Relaxed structures: Pnma MoO3(100) on R-3m Bi2Te3(0001)

6 cells of MoO3(100) on 5 of Bi2Te3(0001), with [001] along [10-10]; the film is strained by −0.7% and −2.5% in the plane and +1.6% along its normal. The learned potential PET-MAD placed the film on the substrate, for up to three pairs of terminations. DFT then relaxed up to 6 Å on each side of the interface, with the rest of the substrate held and the rest of the film rigid, and the same atoms of each slab alone.

The strained slab of Pnma MoO3(100) alone (36 Mo and 108 O atoms), relaxed in r2SCAN+rVV10:
144
Lattice="0 7.6092 0 -10.983 -3.8046 0 0 0 33.6" pbc="T T F"
O -7.422 0.618 6.777
O -3.761 0.629 6.777
O -0.1 0.617 6.777
O -7.422 4.435 6.777
O -3.761 4.423 6.777
O -0.1 4.436 6.777
Mo -7.422 0.511 8.438
Mo -3.761 0.512 8.438
Mo -0.1 0.511 8.438
Mo -7.422 4.317 8.438
Mo -3.761 4.315 8.438
Mo -0.1 4.317 8.438
O -7.42 -1.23 8.711
O -3.76 -1.23 8.7
O -7.421 2.574 8.7
O -3.759 2.574 8.711
O -0.099 2.575 8.701
O -0.098 6.379 8.71
O -9.251 -3.04 8.988
O -9.251 0.766 8.988
O -5.59 0.765 8.988
O -1.929 0.767 8.988
O -5.59 4.571 8.988
O -1.929 4.569 8.988
O -7.423 0.731 10.873
O -3.762 0.721 10.873
O -0.101 0.732 10.873
O -7.423 4.525 10.873
O -3.762 4.536 10.873
O -0.101 4.525 10.873
O -9.248 -1.086 11.149
O -5.597 -1.086 11.149
O -9.258 2.719 11.149
O -5.587 2.719 11.149
O -1.936 2.719 11.149
O -1.926 6.523 11.149
Mo -9.252 -2.822 11.418
Mo -9.253 0.982 11.418
Mo -5.591 0.982 11.418
Mo -1.931 0.982 11.418
Mo -5.592 4.787 11.418
Mo -1.93 4.787 11.418
O -9.252 -2.938 13.084
O -9.252 0.867 13.084
O -5.591 0.867 13.084
O -1.93 0.867 13.084
O -5.591 4.671 13.084
O -1.93 4.671 13.084
O -7.416 -1.033 13.708
O -3.755 -1.033 13.708
O -7.416 2.772 13.708
O -3.755 2.772 13.708
O -0.094 2.772 13.708
O -0.094 6.576 13.708
Mo -7.416 -0.92 15.377
Mo -3.755 -0.92 15.377
Mo -7.416 2.884 15.377
Mo -3.755 2.884 15.377
Mo -0.094 2.884 15.377
Mo -0.094 6.689 15.377
O -7.417 0.82 15.643
O -3.756 0.82 15.643
O -0.095 0.82 15.643
O -7.417 4.625 15.643
O -3.756 4.625 15.643
O -0.095 4.625 15.643
O -9.246 -1.172 15.927
O -5.585 -1.172 15.927
O -9.246 2.633 15.927
O -5.585 2.633 15.927
O -1.924 2.633 15.927
O -1.924 6.437 15.927
O -7.426 -1.156 17.788
O -3.765 -1.156 17.788
O -7.426 2.648 17.788
O -3.765 2.648 17.788
O -0.104 2.648 17.788
O -0.104 6.453 17.788
O -9.256 -3.148 18.071
O -9.256 0.656 18.071
O -5.595 0.656 18.071
O -1.934 0.656 18.071
O -5.595 4.461 18.071
O -1.934 4.461 18.071
Mo -9.256 -1.408 18.338
Mo -5.595 -1.408 18.338
Mo -9.256 2.396 18.338
Mo -5.595 2.396 18.338
Mo -1.934 2.396 18.338
Mo -1.934 6.201 18.338
O -9.256 -1.298 20.007
O -5.595 -1.298 20.007
O -9.256 2.507 20.007
O -5.595 2.507 20.007
O -1.934 2.507 20.007
O -1.934 6.311 20.007
O -7.42 0.613 20.621
O -3.759 0.613 20.621
O -0.098 0.613 20.621
O -7.42 4.418 20.621
O -3.759 4.418 20.621
O -0.098 4.418 20.621
Mo -7.423 0.504 22.288
Mo -3.762 0.504 22.288
Mo -0.101 0.504 22.288
Mo -7.423 4.308 22.288
Mo -3.762 4.308 22.288
Mo -0.101 4.308 22.288
O -7.431 -1.233 22.563
O -3.77 -1.233 22.563
O -7.431 2.571 22.563
O -3.77 2.572 22.563
O -0.109 2.571 22.563
O -0.109 6.376 22.563
O -9.259 -3.053 22.831
O -9.259 0.752 22.831
O -5.598 0.752 22.831
O -1.937 0.752 22.831
O -5.598 4.557 22.831
O -1.937 4.557 22.831
O -7.428 0.709 24.718
O -3.767 0.709 24.718
O -0.106 0.709 24.718
O -7.428 4.514 24.718
O -3.767 4.514 24.718
O -0.106 4.514 24.718
O -9.259 -1.104 25.008
O -5.598 -1.104 25.008
O -9.259 2.7 25.008
O -5.598 2.7 25.008
O -1.937 2.7 25.008
O -1.937 6.505 25.008
Mo -9.257 -2.844 25.275
Mo -9.257 0.961 25.275
Mo -5.596 0.961 25.275
Mo -1.935 0.961 25.275
Mo -5.596 4.765 25.275
Mo -1.935 4.765 25.275
O -9.257 -2.958 26.936
O -9.257 0.846 26.936
O -5.596 0.846 26.936
O -1.935 0.846 26.936
O -5.596 4.651 26.936
O -1.935 4.651 26.936
